Relaxed structures: P21/m MoTe2(001) on P-4m2 AlGaAs2(100) [zincblende (110)]

5 cells of MoTe2(001) on 5 of AlGaAs2(100), with [120] along [02-1]; the film is strained by +4.3% and −1.8% in the plane and −1.3% along its normal. The learned potential PET-MAD placed the film on the substrate, for up to three pairs of terminations. DFT then relaxed up to 6 Å on each side of the interface, with the rest of the substrate held and the rest of the film rigid, and the same atoms of each slab alone.

The interface (30 Al, 60 As, 30 Ga, 20 Mo and 40 Te atoms), relaxed in r2SCAN+rVV10:
180
Lattice="-7.9918 5.6719 0 -3.9959 -11.3438 0 0 0 50.4" pbc="T T F"
As -5.997 -7.261 7.052
As -9.993 -1.589 7.052
As -5.997 -1.589 7.052
As -2.001 -1.589 7.052
As -5.997 4.082 7.052
Ga -7.995 -6.09 7.743
Ga -3.999 -6.09 7.743
Ga -7.995 -0.418 7.743
Ga -3.999 -0.418 7.743
Ga -7.995 5.254 7.743
Al -5.994 -8.497 9.183
Al -9.99 -2.825 9.183
Al -5.994 -2.825 9.183
Al -1.998 -2.825 9.183
Al -5.994 2.846 9.183
As -3.998 -9.912 9.301
As -7.994 -4.241 9.301
As -3.998 -4.24 9.301
As -7.994 1.431 9.301
As -3.998 1.431 9.301
As -5.991 -7.128 11.255
Ga -7.988 -5.69 11.299
Ga -3.992 -5.69 11.299
As -9.987 -1.456 11.255
As -5.991 -1.456 11.255
As -1.995 -1.456 11.255
Ga -7.988 -0.018 11.299
Ga -3.992 -0.018 11.299
As -5.991 4.216 11.255
Ga -7.988 5.654 11.299
As -3.996 -9.923 13.277
Al -5.994 -8.508 13.277
As -7.992 -4.251 13.277
As -3.996 -4.251 13.277
Al -9.99 -2.836 13.277
Al -5.994 -2.836 13.277
Al -1.998 -2.836 13.277
As -7.992 1.421 13.277
As -3.996 1.421 13.277
Al -5.994 2.836 13.277
As -5.994 -7.093 15.275
Ga -7.992 -5.672 15.275
Ga -3.996 -5.672 15.275
As -9.99 -1.421 15.275
As -5.994 -1.421 15.275
As -1.998 -1.421 15.275
Ga -7.992 0 15.275
Ga -3.996 0 15.275
Ga 0 0 15.275
As -5.994 4.251 15.275
As -3.996 -9.923 17.273
Al -5.994 -8.508 17.273
As -7.992 -4.251 17.273
As -3.996 -4.251 17.273
Al -9.99 -2.836 17.273
Al -5.994 -2.836 17.273
Al -1.998 -2.836 17.273
As -7.992 1.421 17.273
As -3.996 1.421 17.273
Al -5.994 2.836 17.273
As -5.994 -7.093 19.271
Ga -7.992 -5.672 19.271
Ga -3.996 -5.672 19.271
As -9.99 -1.421 19.271
As -5.994 -1.421 19.271
As -1.998 -1.421 19.271
Ga -7.992 0 19.271
Ga -3.996 0 19.271
Ga 0 0 19.271
As -5.994 4.251 19.271
As -3.996 -9.923 21.269
Al -5.994 -8.508 21.269
As -7.992 -4.251 21.269
As -3.996 -4.251 21.269
Al -9.99 -2.836 21.269
Al -5.994 -2.836 21.269
Al -1.998 -2.836 21.269
As -7.992 1.421 21.269
As -3.996 1.421 21.269
Al -5.994 2.836 21.269
As -5.994 -7.093 23.267
Ga -7.992 -5.672 23.267
Ga -3.996 -5.672 23.267
As -9.99 -1.421 23.267
As -5.994 -1.421 23.267
As -1.998 -1.421 23.267
Ga -7.992 0 23.267
Ga -3.996 0 23.267
Ga 0 0 23.267
As -5.994 4.251 23.267
As -3.999 -9.95 25.288
Al -5.992 -8.511 25.266
As -7.993 -4.271 25.282
As -3.996 -4.277 25.288
Al -9.998 -2.847 25.253
Al -5.989 -2.849 25.25
Al -2.005 -2.838 25.258
As -7.993 1.413 25.253
As -3.994 1.401 25.288
Al -5.989 2.832 25.256
As -9.988 -7.088 27.274
As -5.995 -7.085 27.288
Ga -7.996 -5.651 27.339
As -10.001 -1.401 27.253
As -5.986 -1.421 27.257
As -1.998 -1.412 27.277
Ga -7.985 0.005 27.268
Ga -3.991 -11.322 27.356
Ga -4.004 -5.636 27.365
Ga -3.997 0.025 27.352
Al -2.008 -3.253 28.847
Al -9.999 -3.213 28.848
Al -5.996 -8.905 28.895
Al -5.997 -3.231 28.865
Al -5.979 2.426 28.86
As -7.987 1.2 29.402
As -3.984 -10.098 29.501
As -8.014 -4.418 29.473
As -4.002 -4.431 29.537
As -3.994 1.222 29.518
Te -5.834 -8.713 32.651
Te -6.583 -5.329 32.673
Te -7.418 -1.912 32.671
Te -1.062 -0.808 32.669
Te -8.263 1.497 32.755
Te -10.166 -4.212 33.235
Te -5.397 3.722 33.232
Te -2.973 -6.476 33.252
Te -3.783 -3.061 33.287
Te -4.609 0.333 33.273
Mo -6.878 -7.186 34.602
Mo -7.667 -3.799 34.596
Mo -8.473 -0.402 34.637
Mo -2.094 0.774 34.589
Mo -1.307 -2.61 34.667
Mo -4.162 -8.495 34.775
Mo -4.955 -5.085 34.807
Mo -5.777 -1.657 34.814
Mo -6.574 1.748 34.831
Mo -7.363 5.125 34.782
Te -8.857 -5.789 36.105
Te -2.462 -4.661 36.145
Te -9.66 -2.404 36.114
Te -3.277 -1.227 36.139
Te -4.055 2.158 36.122
Te -4.422 -10.347 36.714
Te -5.208 -6.957 36.724
Te -6.018 -3.543 36.734
Te -6.819 -0.13 36.76
Te -7.604 3.294 36.762
Te -7.966 -7.4 39.603
Te -8.766 -3.997 39.603
Te -2.372 -2.863 39.603
Te -9.565 -0.594 39.603
Te -3.171 0.54 39.603
Te -4.399 -8.528 40.212
Te -5.198 -5.125 40.212
Te -5.997 -1.722 40.212
Te -6.797 1.681 40.212
Te -7.596 5.084 40.212
Mo -6.893 -8.942 41.534
Mo -7.692 -5.539 41.534
Mo -8.491 -2.136 41.534
Mo -2.098 -1.002 41.534
Mo -9.29 1.267 41.534
Mo -3.229 -6.484 41.721
Mo -10.421 -4.215 41.721
Mo -4.028 -3.08 41.721
Mo -4.827 0.323 41.721
Mo -5.626 3.726 41.721
Te -4.926 -10.302 43.079
Te -5.725 -6.899 43.079
Te -6.524 -3.496 43.079
Te -7.324 -0.092 43.079
Te -8.123 3.311 43.079
Te -9.34 -5.754 43.655
Te -2.946 -4.619 43.655
Te -10.139 -2.351 43.655
Te -3.746 -1.216 43.655
Te -4.545 2.187 43.655

The strained slab of P21/m MoTe2(001) alone (20 Mo and 40 Te atoms), relaxed in r2SCAN+rVV10:
60
Lattice="-7.9918 5.6719 0 -3.9959 -11.3438 0 0 0 24" pbc="T T F"
Te -5.782 -8.804 6.417
Te -6.582 -5.399 6.418
Te -7.382 -1.997 6.418
Te -0.988 -0.863 6.419
Te -8.181 1.406 6.418
Te -2.937 -6.551 6.998
Te -10.13 -4.282 7
Te -3.737 -3.147 7
Te -4.535 0.256 6.998
Te -5.333 3.658 6.997
Mo -6.831 -7.26 8.355
Mo -7.629 -3.856 8.356
Mo -1.236 -2.723 8.357
Mo -8.43 -0.453 8.356
Mo -2.035 0.682 8.356
Mo -4.119 -8.556 8.538
Mo -4.918 -5.153 8.538
Mo -5.718 -1.746 8.539
Mo -6.516 1.654 8.538
Mo -7.314 5.053 8.538
Te -8.809 -5.866 9.864
Te -2.417 -4.731 9.864
Te -9.61 -2.462 9.864
Te -3.216 -1.327 9.864
Te -4.014 2.075 9.863
Te -4.357 -10.419 10.473
Te -5.16 -7.015 10.474
Te -5.956 -3.61 10.473
Te -6.758 -0.208 10.475
Te -7.556 3.193 10.476
Te -7.813 -7.423 13.386
Te -8.612 -4.02 13.386
Te -2.219 -2.886 13.386
Te -9.411 -0.617 13.386
Te -3.018 0.518 13.386
Te -4.245 -8.551 13.995
Te -5.045 -5.148 13.995
Te -5.844 -1.745 13.995
Te -6.643 1.658 13.995
Te -7.442 5.061 13.995
Mo -6.739 -8.965 15.317
Mo -7.538 -5.562 15.317
Mo -8.337 -2.159 15.317
Mo -1.944 -1.025 15.317
Mo -9.136 1.244 15.317
Mo -3.075 -6.506 15.503
Mo -10.268 -4.238 15.503
Mo -3.874 -3.103 15.503
Mo -4.673 0.3 15.503
Mo -5.473 3.703 15.503
Te -4.772 -10.325 16.862
Te -5.572 -6.921 16.862
Te -6.371 -3.518 16.862
Te -7.17 -0.115 16.862
Te -7.969 3.288 16.862
Te -9.186 -5.777 17.438
Te -2.793 -4.642 17.438
Te -9.985 -2.373 17.438
Te -3.592 -1.239 17.438
Te -4.391 2.164 17.438

The interface (30 Al, 60 As, 30 Ga, 20 Mo and 40 Te atoms), relaxed in r2SCAN+rVV10:
180
Lattice="-7.9918 5.6719 0 -3.9959 -11.3438 0 0 0 50.4" pbc="T T F"
As -5.997 -7.261 7.03
As -9.993 -1.589 7.03
As -5.997 -1.589 7.03
As -2.001 -1.589 7.03
As -5.997 4.082 7.03
Ga -7.995 -6.09 7.722
Ga -3.999 -6.09 7.722
Ga -7.995 -0.418 7.722
Ga -3.999 -0.418 7.722
Ga -7.995 5.254 7.722
Al -5.994 -8.497 9.162
Al -9.99 -2.825 9.162
Al -5.994 -2.825 9.162
Al -1.998 -2.825 9.162
Al -5.994 2.846 9.162
As -3.998 -9.912 9.279
As -7.994 -4.241 9.279
As -3.998 -4.24 9.279
As -7.994 1.431 9.279
As -3.998 1.431 9.279
As -5.991 -7.128 11.234
As -9.987 -1.456 11.234
As -5.991 -1.456 11.234
As -1.995 -1.456 11.234
As -5.991 4.216 11.234
Ga -7.988 -5.69 11.277
Ga -3.992 -5.69 11.277
Ga -7.988 -0.018 11.277
Ga -3.992 -0.018 11.277
Ga -7.988 5.654 11.277
As -3.996 -9.923 13.256
Al -5.994 -8.508 13.256
As -7.992 -4.251 13.256
As -3.996 -4.251 13.256
Al -9.99 -2.836 13.256
Al -5.994 -2.836 13.256
Al -1.998 -2.836 13.256
As -7.992 1.421 13.256
As -3.996 1.421 13.256
Al -5.994 2.836 13.256
As -5.994 -7.093 15.254
Ga -7.992 -5.672 15.254
Ga -3.996 -5.672 15.254
As -9.99 -1.421 15.254
As -5.994 -1.421 15.254
As -1.998 -1.421 15.254
Ga -7.992 0 15.254
Ga -3.996 0 15.254
Ga 0 0 15.254
As -5.994 4.251 15.254
As -3.996 -9.923 17.252
Al -5.994 -8.508 17.252
As -7.992 -4.251 17.252
As -3.996 -4.251 17.252
Al -9.99 -2.836 17.252
Al -5.994 -2.836 17.252
Al -1.998 -2.836 17.252
As -7.992 1.421 17.252
As -3.996 1.421 17.252
Al -5.994 2.836 17.252
As -5.994 -7.093 19.249
Ga -7.992 -5.672 19.249
Ga -3.996 -5.672 19.249
As -9.99 -1.421 19.249
As -5.994 -1.421 19.249
As -1.998 -1.421 19.249
Ga -7.992 0 19.249
Ga -3.996 0 19.249
Ga 0 0 19.249
As -5.994 4.251 19.249
As -3.996 -9.923 21.247
Al -5.994 -8.508 21.247
As -7.992 -4.251 21.247
As -3.996 -4.251 21.247
Al -9.99 -2.836 21.247
Al -5.994 -2.836 21.247
Al -1.998 -2.836 21.247
As -7.992 1.421 21.247
As -3.996 1.421 21.247
Al -5.994 2.836 21.247
As -5.994 -7.093 23.245
Ga -7.992 -5.672 23.245
Ga -3.996 -5.672 23.245
As -9.99 -1.421 23.245
As -5.994 -1.421 23.245
As -1.998 -1.421 23.245
Ga -7.992 0 23.245
Ga -3.996 0 23.245
Ga 0 0 23.245
As -5.994 4.251 23.245
Al -5.992 -8.509 25.245
Al -5.991 -2.85 25.227
Al -10 -2.848 25.231
Al -2.004 -2.839 25.235
As -7.991 1.413 25.232
Al -5.987 2.831 25.235
As -4.001 -9.951 25.267
As -7.995 -4.272 25.259
As -3.996 -4.275 25.265
As -3.991 1.4 25.266
As -10 -1.4 27.228
As -5.985 -1.421 27.233
Ga -7.985 0.005 27.246
Ga -3.991 -11.322 27.334
As -5.997 -7.082 27.268
Ga -7.999 -5.65 27.315
Ga -4.004 -5.636 27.34
As -1.998 -1.411 27.254
Ga -3.996 0.026 27.33
As -5.993 4.253 27.254
Al -2.008 -3.257 28.821
Al -9.998 -3.214 28.822
Al -6.002 -3.233 28.838
Al -5.979 2.419 28.837
Al -5.998 -8.901 28.877
As -7.988 1.193 29.383
As -3.985 -10.095 29.477
As -8.017 -4.423 29.452
As -4.005 -4.43 29.51
As -3.992 1.218 29.499
Te -5.806 -8.544 32.626
Te -7.394 -1.744 32.649
Te -1.038 -0.642 32.649
Te -6.551 -5.155 32.656
Te -8.228 1.674 32.728
Te -9.373 -7.453 33.217
Te -2.954 -6.304 33.231
Te -10.148 -4.041 33.216
Te -3.764 -2.896 33.266
Te -4.589 0.502 33.258
Mo -6.852 -7.02 34.577
Mo -7.645 -3.63 34.574
Mo -1.28 -2.45 34.642
Mo -8.451 -0.224 34.607
Mo -2.067 0.937 34.564
Mo -4.143 -8.317 34.76
Mo -11.34 -6.045 34.768
Mo -4.934 -4.912 34.797
Mo -5.757 -1.483 34.798
Mo -6.554 1.923 34.82
Te -8.828 -5.619 36.087
Te -2.434 -4.489 36.124
Te -9.632 -2.231 36.089
Te -3.247 -1.054 36.115
Te -4.025 2.33 36.102
Te -4.413 -10.174 36.696
Te -5.206 -6.79 36.71
Te -6.017 -3.374 36.719
Te -6.816 0.036 36.742
Te -7.597 3.464 36.747
Te -8.867 -7.476 39.589
Te -2.473 -6.342 39.589
Te -9.666 -4.073 39.589
Te -3.272 -2.939 39.589
Te -4.072 0.464 39.589
Te -5.303 -8.598 40.198
Te -6.102 -5.195 40.198
Te -6.901 -1.792 40.198
Te -0.507 -0.657 40.198
Te -7.7 1.611 40.198
Mo -8.599 -5.613 41.523
Mo -2.206 -4.479 41.523
Mo -9.398 -2.21 41.523
Mo -3.005 -1.075 41.523
Mo -3.804 2.328 41.523
Mo -4.133 -6.552 41.712
Mo -11.326 -4.283 41.712
Mo -4.933 -3.149 41.712
Mo -5.732 0.254 41.712
Mo -6.531 3.657 41.712
Te -6.627 -6.965 43.064
Te -7.426 -3.562 43.064
Te -1.033 -2.428 43.064
Te -8.225 -0.159 43.064
Te -1.832 0.975 43.064
Te -3.051 -8.093 43.648
Te -10.243 -5.824 43.648
Te -3.85 -4.69 43.648
Te -4.649 -1.287 43.648
Te -5.448 2.116 43.648

The strained slab of P21/m MoTe2(001) alone (20 Mo and 40 Te atoms), relaxed in r2SCAN+rVV10:
60
Lattice="-7.9918 5.6719 0 -3.9959 -11.3438 0 0 0 24" pbc="T T F"
Te -5.787 -8.579 6.402
Te -6.587 -5.176 6.403
Te -7.385 -1.773 6.402
Te -0.991 -0.639 6.401
Te -8.185 1.63 6.403
Te -9.35 -7.466 6.992
Te -2.957 -6.331 6.991
Te -10.147 -4.062 6.985
Te -3.754 -2.927 6.987
Te -4.553 0.475 6.986
Mo -6.843 -7.04 8.336
Mo -7.645 -3.636 8.335
Mo -1.251 -2.501 8.335
Mo -8.443 -0.235 8.336
Mo -2.051 0.9 8.334
Mo -4.136 -8.331 8.535
Mo -11.331 -6.056 8.536
Mo -4.937 -4.922 8.536
Mo -5.735 -1.522 8.536
Mo -6.533 1.877 8.536
Te -8.818 -5.639 9.847
Te -2.423 -4.504 9.847
Te -9.617 -2.237 9.849
Te -3.223 -1.102 9.848
Te -4.022 2.301 9.847
Te -4.41 -10.199 10.467
Te -5.201 -6.795 10.464
Te -6.006 -3.391 10.466
Te -6.805 0.009 10.467
Te -7.599 3.414 10.463
Te -8.946 -7.515 13.381
Te -2.553 -6.38 13.381
Te -9.745 -4.112 13.381
Te -3.352 -2.977 13.381
Te -4.151 0.426 13.381
Te -5.382 -8.636 13.99
Te -6.181 -5.233 13.99
Te -6.98 -1.83 13.99
Te -0.587 -0.696 13.99
Te -7.779 1.573 13.99
Mo -8.679 -5.651 15.315
Mo -2.285 -4.517 15.315
Mo -9.478 -2.248 15.315
Mo -3.084 -1.114 15.315
Mo -3.883 2.29 15.315
Mo -4.213 -6.59 15.505
Mo -11.405 -4.322 15.505
Mo -5.012 -3.187 15.505
Mo -5.811 0.216 15.505
Mo -6.61 3.619 15.505
Te -6.706 -7.003 16.857
Te -7.505 -3.6 16.857
Te -1.112 -2.466 16.857
Te -8.305 -0.197 16.857
Te -1.911 0.937 16.857
Te -3.13 -8.131 17.44
Te -10.323 -5.863 17.44
Te -3.929 -4.728 17.44
Te -4.729 -1.325 17.44
Te -5.528 2.078 17.44

The interface (30 Al, 60 As, 30 Ga, 20 Mo and 40 Te atoms), relaxed in r2SCAN+rVV10:
180
Lattice="-7.9918 5.6719 0 -3.9959 -11.3438 0 0 0 50.4" pbc="T T F"
As -4.005 -10.103 6.975
As -8.001 -4.431 6.975
As -4.005 -4.431 6.975
As -8.001 1.241 6.975
As -4.005 1.241 6.975
Al -6.002 -8.917 7.632
Al -9.998 -3.245 7.632
Al -6.002 -3.245 7.632
Al -2.006 -3.245 7.632
Al -6.002 2.427 7.632
Ga -3.996 -11.322 9.122
Ga -7.992 -5.65 9.122
Ga -3.996 -5.65 9.122
Ga -7.992 0.022 9.122
Ga -3.996 0.022 9.122
As -9.991 -7.084 9.214
As -5.995 -7.084 9.214
As -9.991 -1.412 9.214
As -5.995 -1.412 9.214
As -1.999 -1.412 9.214
As -3.999 -9.939 11.189
Al -5.996 -8.516 11.214
As -7.995 -4.267 11.189
As -3.999 -4.267 11.189
Al -9.992 -2.844 11.214
Al -5.996 -2.844 11.214
Al -2 -2.844 11.214
As -7.995 1.404 11.189
As -3.999 1.405 11.189
Al -5.996 2.828 11.214
As -5.994 -7.093 13.2
Ga -7.992 -5.672 13.2
Ga -3.996 -5.672 13.2
As -9.99 -1.421 13.2
As -5.994 -1.421 13.2
As -1.998 -1.421 13.2
Ga -7.992 0 13.2
Ga -3.996 0 13.2
Ga 0 0 13.2
As -5.994 4.251 13.2
As -3.996 -9.923 15.198
Al -5.994 -8.508 15.198
As -7.992 -4.251 15.198
As -3.996 -4.251 15.198
Al -9.99 -2.836 15.198
Al -5.994 -2.836 15.198
Al -1.998 -2.836 15.198
As -7.992 1.421 15.198
As -3.996 1.421 15.198
Al -5.994 2.836 15.198
As -5.994 -7.093 17.196
Ga -7.992 -5.672 17.196
Ga -3.996 -5.672 17.196
As -9.99 -1.421 17.196
As -5.994 -1.421 17.196
As -1.998 -1.421 17.196
Ga -7.992 0 17.196
Ga -3.996 0 17.196
Ga 0 0 17.196
As -5.994 4.251 17.196
As -3.996 -9.923 19.194
Al -5.994 -8.508 19.194
As -7.992 -4.251 19.194
As -3.996 -4.251 19.194
Al -9.99 -2.836 19.194
Al -5.994 -2.836 19.194
Al -1.998 -2.836 19.194
As -7.992 1.421 19.194
As -3.996 1.421 19.194
Al -5.994 2.836 19.194
As -5.994 -7.093 21.192
Ga -7.992 -5.672 21.192
Ga -3.996 -5.672 21.192
As -9.99 -1.421 21.192
As -5.994 -1.421 21.192
As -1.998 -1.421 21.192
Ga -7.992 0 21.192
Ga -3.996 0 21.192
Ga 0 0 21.192
As -5.994 4.251 21.192
As -3.996 -9.923 23.19
Al -5.994 -8.508 23.19
As -7.992 -4.251 23.19
As -3.996 -4.251 23.19
Al -9.99 -2.836 23.19
Al -5.994 -2.836 23.19
Al -1.998 -2.836 23.19
As -7.992 1.421 23.19
As -3.996 1.421 23.19
Al -5.994 2.836 23.19
As -5.99 -7.117 25.216
Ga -7.986 -5.682 25.169
Ga -3.994 -5.681 25.177
As -9.992 -1.451 25.218
As -5.992 -1.443 25.207
As -1.996 -1.45 25.216
Ga -7.998 -0.016 25.166
Ga -3.99 -0.018 25.165
Ga -0.004 -0.009 25.172
As -5.991 4.238 25.188
As -3.996 -9.909 27.179
As -7.991 -4.232 27.17
As -3.997 -4.234 27.184
As -8.003 1.446 27.157
As -3.986 1.422 27.166
Al -5.984 2.838 27.214
Al -5.995 -8.488 27.283
Al -9.99 -2.813 27.292
Al -5.996 -2.813 27.267
Al -2.004 -2.804 27.294
Ga -7.973 -6.075 28.723
Ga -3.998 -6.078 28.75
Ga -8.008 -0.381 28.724
Ga -3.994 -0.404 28.749
Ga -7.994 5.259 28.731
As -5.973 4.067 29.324
As -5.995 -7.262 29.429
As -9.983 -1.573 29.43
As -6.019 -1.565 29.388
As -1.995 -1.583 29.451
Te -4.047 -6.033 32.609
Te -11.269 -3.792 32.61
Te -4.814 -2.65 32.624
Te -5.653 0.773 32.627
Te -6.508 4.167 32.695
Te -6.839 -8.332 33.212
Te -7.627 -4.942 33.184
Te -8.403 -1.533 33.192
Te -2.027 -0.377 33.242
Te -9.207 1.874 33.207
Mo -4.319 -7.897 34.536
Mo -5.901 -1.12 34.545
Mo -11.53 -5.602 34.604
Mo -5.11 -4.511 34.551
Mo -6.715 2.283 34.591
Mo -2.396 -5.814 34.743
Mo -9.593 -3.54 34.738
Mo -8.805 -6.923 34.776
Mo -3.194 -2.403 34.766
Mo -4.015 1.028 34.771
Te -5.5 -9.893 36.084
Te -6.281 -6.513 36.066
Te -7.082 -3.114 36.057
Te -0.698 -1.978 36.096
Te -7.886 0.273 36.071
Te -9.848 -5.38 36.706
Te -3.462 -4.279 36.683
Te -10.663 -2.003 36.671
Te -4.272 -0.864 36.689
Te -5.069 2.55 36.714
Te -6.33 -8.363 39.555
Te -7.129 -4.959 39.555
Te -7.928 -1.556 39.555
Te -1.535 -0.422 39.555
Te -8.727 1.847 39.555
Te -3.565 -6.081 40.164
Te -10.757 -3.812 40.164
Te -4.364 -2.678 40.164
Te -5.163 0.725 40.164
Te -5.962 4.129 40.164
Mo -5.263 -9.902 41.489
Mo -6.062 -6.499 41.489
Mo -6.861 -3.096 41.489
Mo -7.661 0.307 41.489
Mo -8.46 3.711 41.489
Mo -8.789 -5.169 41.678
Mo -2.396 -4.035 41.678
Mo -9.588 -1.766 41.678
Mo -3.195 -0.632 41.678
Mo -3.994 2.771 41.678
Te -4.09 -7.851 43.03
Te -11.283 -5.583 43.03
Te -4.889 -4.448 43.03
Te -5.688 -1.045 43.03
Te -6.487 2.358 43.03
Te -7.706 -6.71 43.614
Te -8.506 -3.307 43.614
Te -2.112 -2.173 43.614
Te -9.305 0.096 43.614
Te -2.911 1.23 43.614
